Relaxed structures from a DFT study of S at the Σ27 (115)[1-10] symmetric tilt grain boundary in fcc Cu

They can include metastable forms and reference structures, such as a clean host or a free molecule. Learned potentials proposed many of the starting structures, and made any amorphous part.

A periodic cell (216 Cu and 1 S atoms), relaxed in r2SCAN with the first 30 atoms held:
217
Lattice="7.5851 0 0 0 13.1378 0 0 0 24.9664" pbc="T T T"
Cu 0 7.559 0.283
Cu 2.528 7.559 0.283
Cu 5.057 7.559 0.283
Cu 1.264 2.945 0.716
Cu 3.793 2.945 0.716
Cu 6.321 2.945 0.716
Cu 1.264 5.498 1.005
Cu 3.793 5.498 1.005
Cu 6.321 5.498 1.005
Cu 0 10.713 0.956
Cu 2.528 10.713 0.956
Cu 5.057 10.713 0.956
Cu 1.264 12.79 1.396
Cu 3.793 12.79 1.396
Cu 6.321 12.79 1.396
Cu 1.264 6.221 23.57
Cu 3.793 6.221 23.57
Cu 6.321 6.221 23.57
Cu 0 4.144 24.01
Cu 2.528 4.144 24.01
Cu 5.057 4.144 24.01
Cu 1.264 12.067 23.961
Cu 3.793 12.067 23.961
Cu 6.321 12.067 23.961
Cu 1.264 9.514 24.25
Cu 3.793 9.514 24.25
Cu 6.321 9.514 24.25
Cu 0 0.99 24.683
Cu 2.528 0.99 24.683
Cu 5.057 0.99 24.683
Cu 1.262 8.691 2.014
Cu 3.79 8.691 2.011
Cu 6.32 8.692 2.014
Cu 0.003 1.589 2.28
Cu 2.532 1.587 2.28
Cu 5.06 1.587 2.281
Cu 2.527 4.089 2.638
Cu 5.056 4.089 2.639
Cu 7.584 4.09 2.637
Cu 2.525 6.66 3.019
Cu 5.051 6.66 3.019
Cu 7.58 6.662 3.021
Cu 1.265 10.922 3.045
Cu 3.792 10.922 3.044
Cu 6.319 10.923 3.046
Cu 1.265 0.09 3.776
Cu 3.794 0.091 3.778
Cu 6.325 0.09 3.776
Cu 2.525 9.074 4.136
Cu 5.051 9.074 4.135
Cu 7.58 9.079 4.138
Cu 1.262 2.527 4.215
Cu 3.791 2.528 4.217
Cu 6.321 2.528 4.216
Cu 1.258 4.963 4.621
Cu 3.787 4.963 4.624
Cu 6.316 4.964 4.622
Cu 2.525 11.537 5.061
Cu 5.054 11.536 5.061
Cu 7.583 11.534 5.063
Cu 1.254 7.308 5.278
Cu 3.782 7.307 5.283
Cu 6.309 7.308 5.278
Cu 2.521 0.866 5.727
Cu 5.056 0.866 5.726
Cu 7.581 0.865 5.73
Cu 2.516 3.271 6.221
Cu 5.053 3.271 6.221
Cu 7.577 3.268 6.222
Cu 1.259 9.774 6.198
Cu 3.784 9.777 6.193
Cu 6.31 9.775 6.198
Cu 2.513 5.648 6.714
Cu 5.045 5.648 6.715
Cu 7.572 5.646 6.714
Cu 1.259 12.266 7.05
Cu 3.785 12.272 7.045
Cu 6.311 12.265 7.048
Cu 7.569 8.049 7.376
Cu 2.516 8.052 7.379
Cu 5.038 8.052 7.378
Cu 3.781 1.57 7.732
Cu 6.307 1.55 7.749
Cu 1.255 1.55 7.75
Cu 3.777 4.004 8.243
Cu 1.249 3.992 8.258
Cu 6.305 3.993 8.258
Cu 2.518 10.502 8.264
Cu 5.04 10.502 8.265
Cu 7.572 10.492 8.261
Cu 1.246 6.409 8.735
Cu 3.772 6.41 8.747
Cu 6.297 6.411 8.736
Cu 2.548 12.908 9.097
Cu 5.012 12.908 9.099
Cu 7.57 12.888 9.086
Cu 1.247 8.723 9.46
Cu 3.773 8.73 9.465
Cu 6.3 8.725 9.46
Cu 7.569 2.349 9.715
Cu 2.519 2.353 9.732
Cu 5.036 2.351 9.732
Cu 2.513 4.896 10.236
Cu 5.028 4.895 10.237
Cu 7.562 4.918 10.232
Cu 1.254 11.046 10.412
Cu 6.298 11.047 10.415
Cu 3.776 11.053 10.42
Cu 1.351 0.503 10.989
Cu 6.203 0.505 10.997
Cu 3.776 0.706 11.184
Cu 1.254 6.901 11.166
Cu 3.779 6.896 11.173
Cu 6.301 6.902 11.166
Cu 2.51 9.016 11.58
Cu 5.037 9.02 11.58
Cu 7.566 9.024 11.577
Cu 3.771 3.286 11.663
Cu 1.28 3.409 11.672
Cu 6.263 3.397 11.67
S 7.577 1.567 12.345
Cu 2.534 11.988 12.348
Cu 5.015 11.987 12.347
Cu 7.567 11.951 12.335
Cu 2.518 5.362 12.715
Cu 5.041 5.36 12.717
Cu 7.57 5.436 12.734
Cu 1.247 10.083 13.341
Cu 3.771 10.061 13.348
Cu 6.298 10.087 13.341
Cu 1.256 7.504 13.621
Cu 3.776 7.462 13.625
Cu 6.299 7.511 13.617
Cu 2.532 2.915 13.717
Cu 5.013 2.913 13.716
Cu 3.779 0.629 13.759
Cu 7.563 3.156 13.842
Cu 1.329 0.536 13.885
Cu 6.228 0.54 13.884
Cu 3.778 4.831 14.784
Cu 1.286 4.89 14.802
Cu 6.267 4.89 14.805
Cu 7.566 11.65 14.784
Cu 2.512 11.656 14.773
Cu 5.035 11.659 14.772
Cu 2.513 9.109 15.226
Cu 5.041 9.114 15.225
Cu 7.569 9.116 15.224
Cu 1.266 2.318 15.71
Cu 3.775 2.316 15.685
Cu 6.281 2.319 15.71
Cu 2.527 6.717 15.785
Cu 5.032 6.723 15.784
Cu 7.573 6.723 15.767
Cu 3.773 0.003 16.256
Cu 1.246 13.124 16.293
Cu 6.298 13.126 16.292
Cu 3.78 10.739 16.744
Cu 2.525 4.11 16.822
Cu 5.033 4.109 16.825
Cu 7.572 4.105 16.785
Cu 1.252 10.725 16.754
Cu 6.306 10.726 16.754
Cu 1.254 8.34 17.249
Cu 6.312 8.34 17.249
Cu 3.783 8.349 17.255
Cu 2.521 1.575 17.718
Cu 5.033 1.575 17.718
Cu 7.57 1.575 17.709
Cu 1.255 5.921 17.834
Cu 6.317 5.921 17.834
Cu 3.786 5.93 17.853
Cu 2.521 12.331 18.306
Cu 5.038 12.331 18.307
Cu 7.571 12.326 18.307
Cu 1.253 3.318 18.814
Cu 3.784 3.315 18.831
Cu 6.315 3.318 18.814
Cu 2.523 9.971 18.789
Cu 5.05 9.972 18.79
Cu 7.579 9.966 18.792
Cu 2.523 7.564 19.245
Cu 5.058 7.565 19.245
Cu 7.583 7.562 19.244
Cu 1.253 0.805 19.774
Cu 3.781 0.804 19.788
Cu 6.309 0.805 19.774
Cu 2.524 5.102 19.845
Cu 5.058 5.103 19.845
Cu 7.584 5.103 19.843
Cu 1.259 11.601 20.391
Cu 3.787 11.6 20.394
Cu 6.314 11.6 20.39
Cu 7.58 2.587 20.849
Cu 1.265 9.162 20.776
Cu 3.792 9.159 20.773
Cu 6.321 9.162 20.776
Cu 2.52 2.587 20.854
Cu 5.055 2.587 20.852
Cu 1.269 6.727 21.182
Cu 3.797 6.726 21.182
Cu 6.327 6.726 21.182
Cu 1.262 4.424 21.892
Cu 3.792 4.423 21.892
Cu 6.321 4.423 21.892
Cu 2.521 0.134 22.002
Cu 5.051 0.132 22
Cu 7.579 0.134 21.993
Cu 2.527 10.678 22.348
Cu 5.055 10.678 22.348
Cu 7.583 10.68 22.348
Cu 0.004 8.171 22.693
Cu 2.533 8.17 22.696
Cu 5.06 8.169 22.695
Cu 1.26 2.167 22.963
Cu 3.79 2.168 22.963
Cu 6.319 2.166 22.963

A periodic cell (215 Cu and 1 S atoms), relaxed in r2SCAN with the first 30 atoms held:
216
Lattice="7.5851 0 0 0 13.1378 0 0 0 24.9664" pbc="T T T"
Cu 0 7.559 0.283
Cu 2.528 7.559 0.283
Cu 5.057 7.559 0.283
Cu 1.264 2.945 0.716
Cu 3.793 2.945 0.716
Cu 6.321 2.945 0.716
Cu 1.264 5.498 1.005
Cu 3.793 5.498 1.005
Cu 6.321 5.498 1.005
Cu 0 10.713 0.956
Cu 2.528 10.713 0.956
Cu 5.057 10.713 0.956
Cu 1.264 12.79 1.396
Cu 3.793 12.79 1.396
Cu 6.321 12.79 1.396
Cu 1.264 6.221 23.57
Cu 3.793 6.221 23.57
Cu 6.321 6.221 23.57
Cu 0 4.144 24.01
Cu 2.528 4.144 24.01
Cu 5.057 4.144 24.01
Cu 1.264 12.067 23.961
Cu 3.793 12.067 23.961
Cu 6.321 12.067 23.961
Cu 1.264 9.514 24.25
Cu 3.793 9.514 24.25
Cu 6.321 9.514 24.25
Cu 0 0.99 24.683
Cu 2.528 0.99 24.683
Cu 5.057 0.99 24.683
Cu 1.263 8.719 2.034
Cu 3.792 8.719 2.033
Cu 6.318 8.718 2.033
Cu 0.002 1.591 2.287
Cu 2.531 1.59 2.287
Cu 5.059 1.591 2.287
Cu 2.526 4.085 2.63
Cu 5.054 4.086 2.63
Cu 7.583 4.086 2.63
Cu 2.524 6.676 3
Cu 5.051 6.675 2.999
Cu 7.581 6.676 2.999
Cu 1.263 10.973 3.092
Cu 3.789 10.974 3.089
Cu 6.322 10.974 3.09
Cu 1.266 0.133 3.817
Cu 3.794 0.134 3.817
Cu 6.322 0.134 3.816
Cu 1.26 2.541 4.234
Cu 3.789 2.538 4.237
Cu 6.316 2.538 4.236
Cu 2.527 9.138 4.168
Cu 5.051 9.148 4.175
Cu 7.576 9.137 4.166
Cu 1.258 4.973 4.601
Cu 3.782 4.969 4.596
Cu 6.317 4.967 4.598
Cu 1.253 7.332 5.225
Cu 3.787 7.326 5.217
Cu 6.306 7.326 5.216
Cu 2.528 11.638 5.163
Cu 5.054 11.632 5.159
Cu 7.58 11.639 5.161
Cu 2.52 0.904 5.819
Cu 5.05 0.895 5.823
Cu 7.58 0.906 5.817
Cu 2.514 3.288 6.241
Cu 5.045 3.281 6.242
Cu 7.574 3.287 6.242
Cu 1.254 9.871 6.205
Cu 3.783 9.871 6.242
Cu 6.315 9.873 6.243
Cu 2.512 5.675 6.669
Cu 5.042 5.665 6.651
Cu 7.57 5.672 6.67
Cu 2.534 8.079 7.264
Cu 5.041 8.088 7.306
Cu 7.548 8.078 7.265
Cu 1.256 12.382 7.258
Cu 3.78 12.375 7.252
Cu 6.32 12.374 7.254
Cu 1.25 1.619 7.88
Cu 3.776 1.595 7.886
Cu 6.308 1.594 7.885
Cu 3.774 4.029 8.243
Cu 6.301 4.027 8.243
Cu 1.245 4.067 8.248
Cu 2.525 10.577 8.323
Cu 5.045 10.584 8.324
Cu 7.568 10.574 8.325
Cu 3.788 6.432 8.655
Cu 6.283 6.43 8.655
Cu 1.243 6.497 8.673
Cu 3.804 8.735 9.396
Cu 6.275 8.732 9.396
S 1.255 8.78 9.455
Cu 2.515 13.04 9.486
Cu 5.044 13.049 9.489
Cu 7.572 13.04 9.488
Cu 2.51 2.494 9.849
Cu 7.57 2.496 9.849
Cu 5.04 2.49 9.85
Cu 2.505 4.995 10.188
Cu 5.034 4.975 10.192
Cu 7.564 4.995 10.188
Cu 1.252 11.033 10.481
Cu 3.792 11.012 10.476
Cu 6.293 11.007 10.478
Cu 1.245 6.905 11.134
Cu 3.789 6.9 11.105
Cu 6.288 6.9 11.104
Cu 1.25 1.098 11.486
Cu 3.778 1.097 11.487
Cu 6.308 1.099 11.489
Cu 5.038 8.99 11.538
Cu 2.53 8.989 11.557
Cu 7.547 8.993 11.555
Cu 1.242 3.643 11.764
Cu 3.769 3.639 11.766
Cu 6.3 3.64 11.767
Cu 2.516 12.178 12.212
Cu 5.042 12.187 12.223
Cu 7.568 12.178 12.212
Cu 2.513 5.586 12.787
Cu 5.04 5.575 12.8
Cu 7.565 5.585 12.785
Cu 1.243 10.216 13.2
Cu 3.772 10.217 13.198
Cu 6.301 10.217 13.197
Cu 2.505 2.475 13.459
Cu 5.034 2.471 13.46
Cu 7.564 2.474 13.46
Cu 1.251 7.652 13.513
Cu 3.777 7.654 13.494
Cu 6.311 7.656 13.49
Cu 1.246 0.388 13.885
Cu 3.769 0.389 13.887
Cu 6.309 0.388 13.888
Cu 1.248 4.455 14.554
Cu 3.77 4.451 14.557
Cu 6.311 4.452 14.558
Cu 2.504 11.577 14.773
Cu 5.033 11.576 14.767
Cu 7.561 11.576 14.773
Cu 2.516 9.08 15.122
Cu 5.044 9.079 15.115
Cu 7.571 9.08 15.122
Cu 2.518 6.492 15.504
Cu 5.047 6.497 15.489
Cu 7.573 6.492 15.505
Cu 1.244 2.189 15.588
Cu 3.773 2.189 15.589
Cu 6.3 2.188 15.587
Cu 1.238 13.031 16.307
Cu 3.769 13.031 16.306
Cu 6.292 13.03 16.307
Cu 2.513 4.01 16.687
Cu 5.042 4.013 16.68
Cu 7.572 4.01 16.687
Cu 1.248 10.623 16.721
Cu 3.778 10.624 16.72
Cu 6.304 10.623 16.721
Cu 1.255 8.188 17.089
Cu 3.785 8.19 17.089
Cu 6.311 8.19 17.089
Cu 2.51 1.525 17.661
Cu 5.037 1.526 17.664
Cu 7.565 1.526 17.661
Cu 1.257 5.827 17.723
Cu 3.787 5.829 17.72
Cu 6.313 5.828 17.72
Cu 2.512 12.252 18.303
Cu 5.039 12.252 18.306
Cu 7.567 12.252 18.304
Cu 1.254 3.287 18.745
Cu 3.782 3.29 18.742
Cu 6.31 3.29 18.742
Cu 2.52 9.868 18.725
Cu 5.048 9.869 18.727
Cu 7.576 9.868 18.726
Cu 2.527 7.484 19.151
Cu 5.055 7.484 19.152
Cu 7.582 7.482 19.151
Cu 1.249 0.769 19.741
Cu 3.778 0.77 19.741
Cu 6.307 0.77 19.74
Cu 2.526 5.066 19.798
Cu 5.055 5.067 19.798
Cu 7.583 5.065 19.799
Cu 1.255 11.549 20.366
Cu 3.782 11.549 20.367
Cu 6.312 11.55 20.368
Cu 1.262 9.113 20.729
Cu 3.79 9.114 20.73
Cu 6.319 9.114 20.731
Cu 2.521 2.574 20.803
Cu 5.049 2.574 20.802
Cu 7.576 2.574 20.802
Cu 1.27 6.703 21.147
Cu 3.798 6.704 21.147
Cu 6.326 6.703 21.148
Cu 1.262 4.408 21.876
Cu 3.791 4.409 21.877
Cu 6.319 4.409 21.877
Cu 2.521 0.109 21.969
Cu 5.049 0.109 21.968
Cu 7.577 0.109 21.969
Cu 2.525 10.657 22.333
Cu 5.053 10.657 22.332
Cu 7.582 10.657 22.332
Cu 0.004 8.16 22.678
Cu 2.533 8.161 22.677
Cu 5.061 8.16 22.679
Cu 1.261 2.15 22.933
Cu 3.79 2.152 22.936
Cu 6.317 2.152 22.936

A slab (216 Cu and 1 S atoms), relaxed in r2SCAN with the first 30 atoms held:
217
Lattice="7.5851 0 0 0 13.1378 0 0 0 37.52" pbc="T T F"
Cu 1.266 6.223 17.369
Cu 3.794 6.223 17.369
Cu 6.323 6.223 17.369
Cu 1.266 12.188 17.697
Cu 3.794 12.188 17.697
Cu 6.323 12.188 17.697
Cu 0.002 4.132 17.846
Cu 2.53 4.132 17.846
Cu 5.058 4.132 17.846
Cu 1.266 9.626 17.923
Cu 3.794 9.626 17.923
Cu 6.323 9.626 17.923
Cu 0.002 1.092 18.563
Cu 2.53 1.092 18.563
Cu 5.058 1.092 18.563
Cu 0.002 7.661 18.952
Cu 2.53 7.661 18.952
Cu 5.058 7.661 18.952
Cu 1.266 3.057 19.593
Cu 3.794 3.057 19.593
Cu 6.323 3.057 19.593
Cu 0.002 10.701 19.669
Cu 2.53 10.701 19.669
Cu 5.058 10.701 19.669
Cu 1.266 5.619 19.819
Cu 3.794 5.619 19.819
Cu 6.323 5.619 19.819
Cu 1.266 12.792 20.146
Cu 3.794 12.792 20.146
Cu 6.323 12.792 20.146
Cu 2.511 5.336 6.496
Cu 5.04 5.337 6.496
Cu 7.568 5.337 6.495
Cu 1.251 9.745 7.046
Cu 3.779 9.746 7.046
Cu 6.307 9.746 7.046
Cu 2.514 2.808 7.161
Cu 5.042 2.808 7.161
Cu 7.57 2.808 7.161
Cu 1.254 0.559 7.466
Cu 3.783 0.559 7.466
Cu 6.311 0.559 7.466
Cu 1.249 7.221 7.537
Cu 3.777 7.22 7.537
Cu 6.306 7.221 7.537
Cu 2.514 11.552 8.202
Cu 5.042 11.552 8.201
Cu 7.571 11.552 8.201
Cu 1.248 4.644 8.419
Cu 3.776 4.644 8.419
Cu 6.305 4.644 8.419
Cu 2.515 8.923 8.934
Cu 5.044 8.923 8.934
Cu 7.572 8.924 8.934
Cu 1.248 2.262 9.215
Cu 3.776 2.262 9.215
Cu 6.305 2.262 9.215
Cu 2.514 6.475 9.624
Cu 5.043 6.475 9.624
Cu 7.571 6.475 9.624
Cu 1.25 13.014 9.818
Cu 3.778 13.014 9.818
Cu 6.306 13.014 9.818
Cu 1.255 10.634 10.334
Cu 3.784 10.634 10.334
Cu 6.312 10.634 10.334
Cu 2.515 4.001 10.491
Cu 5.043 4.002 10.491
Cu 7.571 4.001 10.491
Cu 1.255 8.225 10.974
Cu 3.783 8.225 10.974
Cu 6.311 8.225 10.974
Cu 2.517 1.518 11.254
Cu 5.045 1.518 11.254
Cu 7.573 1.518 11.254
Cu 1.257 5.776 11.68
Cu 3.785 5.776 11.68
Cu 6.314 5.776 11.68
Cu 2.52 12.275 11.888
Cu 5.049 12.275 11.888
Cu 7.577 12.275 11.888
Cu 2.525 9.915 12.443
Cu 5.054 9.915 12.442
Cu 7.582 9.915 12.443
Cu 1.258 3.223 12.522
Cu 3.787 3.223 12.522
Cu 6.315 3.223 12.522
Cu 2.526 7.496 12.996
Cu 5.055 7.496 12.997
Cu 7.583 7.496 12.996
Cu 1.256 0.789 13.368
Cu 3.785 0.789 13.369
Cu 6.313 0.789 13.369
Cu -0.001 4.986 13.67
Cu 2.528 4.986 13.67
Cu 5.056 4.986 13.67
Cu 1.262 11.583 14.012
Cu 3.791 11.583 14.012
Cu 6.319 11.583 14.011
Cu 1.266 9.149 14.482
Cu 3.795 9.149 14.482
Cu 6.323 9.149 14.482
Cu 2.526 2.527 14.599
Cu 5.054 2.527 14.6
Cu 7.582 2.527 14.599
Cu 1.268 6.678 14.953
Cu 3.796 6.678 14.953
Cu 6.325 6.678 14.954
Cu 2.523 0.13 15.626
Cu 5.052 0.13 15.628
Cu 7.58 0.13 15.627
Cu 1.264 4.364 15.723
Cu 3.792 4.364 15.723
Cu 6.321 4.364 15.723
Cu 0.001 10.745 16.03
Cu 2.529 10.745 16.03
Cu 5.058 10.745 16.029
Cu 0.005 8.187 16.425
Cu 2.534 8.187 16.425
Cu 5.062 8.187 16.425
Cu 1.262 2.1 16.736
Cu 3.79 2.1 16.737
Cu 6.32 2.101 16.738
Cu 1.262 8.666 20.781
Cu 3.792 8.668 20.78
Cu 6.319 8.668 20.78
Cu 0.005 1.618 21.09
Cu 2.534 1.618 21.09
Cu 5.062 1.618 21.09
Cu 0.002 4.177 21.487
Cu 2.528 4.178 21.487
Cu 5.057 4.177 21.488
Cu 1.264 10.932 21.791
Cu 3.793 10.933 21.792
Cu 6.322 10.933 21.792
Cu 2.526 6.699 21.893
Cu 5.053 6.699 21.889
Cu 7.579 6.697 21.895
Cu 1.268 0.108 22.561
Cu 3.796 0.108 22.561
Cu 6.325 0.108 22.561
Cu 2.526 9.096 22.917
Cu 5.054 9.098 22.92
Cu 7.582 9.097 22.917
Cu 1.266 2.577 23.032
Cu 3.795 2.579 23.033
Cu 6.323 2.579 23.033
Cu 1.262 5.017 23.505
Cu 3.791 5.015 23.507
Cu 6.318 5.016 23.505
Cu 0 11.554 23.847
Cu 2.527 11.554 23.846
Cu 5.056 11.554 23.846
Cu 1.257 7.361 24.149
Cu 3.789 7.362 24.153
Cu 6.311 7.362 24.152
Cu 2.527 0.923 24.518
Cu 5.054 0.923 24.517
Cu 7.582 0.923 24.519
Cu 1.258 9.792 24.996
Cu 3.787 9.791 24.998
Cu 6.315 9.791 24.998
Cu 2.524 3.346 25.066
Cu 5.054 3.343 25.073
Cu 7.583 3.345 25.067
Cu 2.522 5.711 25.626
Cu 5.049 5.711 25.626
Cu 7.575 5.71 25.626
Cu 1.257 12.34 25.839
Cu 3.786 12.336 25.838
Cu 6.314 12.336 25.838
Cu 2.517 8.091 26.269
Cu 5.045 8.098 26.29
Cu 7.575 8.091 26.269
Cu 1.255 1.655 26.538
Cu 3.782 1.654 26.538
Cu 6.313 1.654 26.538
Cu 2.516 10.562 27.031
Cu 5.044 10.559 27.037
Cu 7.572 10.563 27.032
Cu 1.256 4.067 27.169
Cu 3.784 4.066 27.171
Cu 6.311 4.068 27.173
Cu 1.249 6.446 27.689
Cu 3.78 6.445 27.696
Cu 6.305 6.446 27.696
Cu 2.519 13.049 27.893
Cu 5.044 13.045 27.882
Cu 7.568 13.05 27.893
Cu 1.248 8.841 28.335
Cu 3.748 8.833 28.34
Cu 6.335 8.833 28.338
Cu 2.516 2.367 28.573
Cu 5.044 2.354 28.574
Cu 7.573 2.367 28.573
Cu 1.249 11.247 29.072
Cu 3.766 11.221 29.1
Cu 6.316 11.221 29.1
Cu 2.518 4.966 29.301
Cu 5.043 4.974 29.309
Cu 7.569 4.966 29.3
Cu 1.248 0.658 29.96
Cu 3.76 0.651 29.969
Cu 6.323 0.651 29.969
Cu 1.259 7.078 30.031
Cu 3.79 7.107 30.048
Cu 6.31 7.107 30.048
Cu 5.043 9.379 30.342
Cu 1.251 3.175 30.471
Cu 3.782 3.168 30.469
Cu 6.306 3.169 30.469
Cu 2.537 9.332 30.459
Cu 7.548 9.332 30.457
Cu 5.04 11.947 30.997
Cu 2.546 11.937 31.089
Cu 7.533 11.938 31.09
S 1.247 10.379 32.049

A slab (216 Cu and 1 S atoms), relaxed in r2SCAN with the first 30 atoms held:
217
Lattice="7.5851 0 0 0 13.1378 0 0 0 37.52" pbc="T T F"
Cu 1.266 6.223 17.369
Cu 3.794 6.223 17.369
Cu 6.323 6.223 17.369
Cu 1.266 12.188 17.697
Cu 3.794 12.188 17.697
Cu 6.323 12.188 17.697
Cu 0.002 4.132 17.846
Cu 2.53 4.132 17.846
Cu 5.058 4.132 17.846
Cu 1.266 9.626 17.923
Cu 3.794 9.626 17.923
Cu 6.323 9.626 17.923
Cu 0.002 1.092 18.563
Cu 2.53 1.092 18.563
Cu 5.058 1.092 18.563
Cu 0.002 7.661 18.952
Cu 2.53 7.661 18.952
Cu 5.058 7.661 18.952
Cu 1.266 3.057 19.593
Cu 3.794 3.057 19.593
Cu 6.323 3.057 19.593
Cu 0.002 10.701 19.669
Cu 2.53 10.701 19.669
Cu 5.058 10.701 19.669
Cu 1.266 5.619 19.819
Cu 3.794 5.619 19.819
Cu 6.323 5.619 19.819
Cu 1.266 12.792 20.146
Cu 3.794 12.792 20.146
Cu 6.323 12.792 20.146
S 2.513 8.297 5.887
Cu 2.513 5.256 6.46
Cu 5.059 5.259 6.482
Cu 7.55 5.258 6.481
Cu 1.217 9.777 6.976
Cu 3.809 9.777 6.977
Cu 6.306 9.762 7.067
Cu 2.515 2.8 7.162
Cu 5.043 2.785 7.166
Cu 7.573 2.784 7.167
Cu 1.257 0.55 7.478
Cu 3.783 0.55 7.478
Cu 6.312 0.544 7.481
Cu 1.223 7.184 7.479
Cu 3.806 7.186 7.48
Cu 6.307 7.182 7.555
Cu 2.513 11.549 8.229
Cu 5.029 11.535 8.221
Cu 7.582 11.536 8.22
Cu 1.252 4.643 8.419
Cu 3.775 4.643 8.419
Cu 6.305 4.637 8.434
Cu 5.038 8.931 8.931
Cu 7.579 8.93 8.931
Cu 2.516 8.95 8.956
Cu 1.25 2.26 9.223
Cu 3.776 2.259 9.223
Cu 6.306 2.259 9.221
Cu 0.006 6.484 9.601
Cu 2.515 6.486 9.603
Cu 5.025 6.483 9.602
Cu 1.247 13.018 9.831
Cu 3.779 13.017 9.832
Cu 6.306 13.011 9.828
Cu 1.252 10.634 10.333
Cu 3.787 10.634 10.333
Cu 6.312 10.635 10.355
Cu 2.516 3.998 10.495
Cu 5.044 3.998 10.497
Cu 7.573 3.999 10.496
Cu 1.254 8.222 10.971
Cu 3.786 8.222 10.971
Cu 6.313 8.223 10.971
Cu 2.517 1.517 11.265
Cu 5.046 1.518 11.262
Cu 7.572 1.518 11.263
Cu 1.261 5.776 11.673
Cu 3.783 5.777 11.673
Cu 6.314 5.784 11.655
Cu 2.52 12.272 11.894
Cu 5.046 12.273 11.895
Cu 7.579 12.273 11.896
Cu 0 9.91 12.444
Cu 2.526 9.914 12.444
Cu 5.051 9.911 12.444
Cu 1.257 3.224 12.526
Cu 3.787 3.225 12.526
Cu 6.315 3.221 12.529
Cu 0 7.492 12.994
Cu 2.527 7.496 12.995
Cu 5.054 7.493 12.994
Cu 1.256 0.789 13.375
Cu 3.785 0.789 13.377
Cu 6.313 0.783 13.372
Cu 2.528 4.99 13.669
Cu 5.059 4.991 13.661
Cu 7.582 4.992 13.662
Cu 1.262 11.583 14.018
Cu 3.79 11.584 14.019
Cu 6.318 11.579 14.013
Cu 1.268 9.148 14.483
Cu 3.794 9.148 14.484
Cu 6.323 9.145 14.479
Cu 2.526 2.53 14.601
Cu 5.055 2.525 14.601
Cu 7.581 2.527 14.602
Cu 1.268 6.679 14.954
Cu 3.796 6.679 14.954
Cu 6.324 6.68 14.951
Cu 2.523 0.133 15.63
Cu 5.053 0.129 15.631
Cu 7.579 0.13 15.632
Cu 1.262 4.365 15.72
Cu 3.796 4.366 15.721
Cu 6.322 4.366 15.721
Cu 0 10.744 16.031
Cu 2.529 10.745 16.033
Cu 5.058 10.744 16.031
Cu 0.006 8.187 16.425
Cu 2.534 8.187 16.426
Cu 5.063 8.187 16.425
Cu 1.263 2.103 16.737
Cu 3.791 2.103 16.738
Cu 6.319 2.104 16.74
Cu 1.263 8.668 20.779
Cu 3.791 8.669 20.779
Cu 6.319 8.669 20.778
Cu 0.006 1.618 21.09
Cu 2.534 1.618 21.091
Cu 5.063 1.618 21.09
Cu 0.001 4.176 21.487
Cu 2.529 4.176 21.486
Cu 5.058 4.176 21.486
Cu 1.264 10.932 21.791
Cu 3.792 10.932 21.792
Cu 6.321 10.932 21.791
Cu 2.524 6.698 21.89
Cu 5.052 6.698 21.889
Cu 7.581 6.698 21.889
Cu 1.27 0.108 22.562
Cu 3.797 0.108 22.562
Cu 6.326 0.108 22.562
Cu 2.526 9.095 22.916
Cu 5.055 9.095 22.916
Cu 7.582 9.095 22.916
Cu 1.267 2.579 23.034
Cu 3.795 2.579 23.034
Cu 6.323 2.578 23.034
Cu 1.263 5.013 23.504
Cu 3.791 5.013 23.504
Cu 6.32 5.013 23.504
Cu 0 11.553 23.845
Cu 2.529 11.553 23.845
Cu 5.057 11.553 23.845
Cu 1.257 7.357 24.147
Cu 3.786 7.357 24.147
Cu 6.314 7.357 24.147
Cu 2.527 0.926 24.519
Cu 5.056 0.926 24.519
Cu 7.584 0.926 24.519
Cu 1.259 9.79 24.993
Cu 3.787 9.79 24.993
Cu 6.316 9.79 24.993
Cu 2.526 3.344 25.073
Cu 5.054 3.345 25.073
Cu 7.583 3.345 25.073
Cu 2.521 5.705 25.628
Cu 5.049 5.705 25.628
Cu 7.578 5.705 25.628
Cu 1.258 12.343 25.835
Cu 3.786 12.343 25.835
Cu 6.314 12.343 25.835
Cu 2.517 8.085 26.261
Cu 5.046 8.085 26.261
Cu 7.574 8.085 26.261
Cu 1.256 1.654 26.542
Cu 3.784 1.654 26.542
Cu 6.312 1.654 26.541
Cu 2.516 10.569 27.024
Cu 5.044 10.569 27.024
Cu 7.572 10.569 27.024
Cu 1.256 4.063 27.182
Cu 3.785 4.064 27.181
Cu 6.313 4.064 27.182
Cu 1.251 6.443 27.697
Cu 3.779 6.444 27.697
Cu 6.307 6.443 27.697
Cu 2.515 13.042 27.89
Cu 5.044 13.042 27.891
Cu 7.572 13.042 27.891
Cu 1.248 8.829 28.3
Cu 3.777 8.83 28.3
Cu 6.305 8.829 28.3
Cu 2.517 2.352 28.581
Cu 5.045 2.352 28.581
Cu 7.573 2.352 28.581
Cu 1.249 11.211 29.096
Cu 3.777 11.211 29.096
Cu 6.306 11.211 29.096
Cu 2.515 4.981 29.313
Cu 5.043 4.981 29.314
Cu 7.572 4.981 29.313
Cu 1.25 0.649 29.977
Cu 3.778 0.649 29.977
Cu 6.306 0.649 29.978
Cu 1.256 7.127 30.049
Cu 3.784 7.127 30.049
Cu 6.312 7.127 30.049
Cu 2.515 9.375 30.354
Cu 5.043 9.375 30.354
Cu 7.571 9.375 30.354
Cu 1.251 3.174 30.468
Cu 3.78 3.174 30.468
Cu 6.308 3.175 30.468
Cu 2.512 11.904 31.02
Cu 5.04 11.904 31.02
Cu 7.569 11.904 31.02
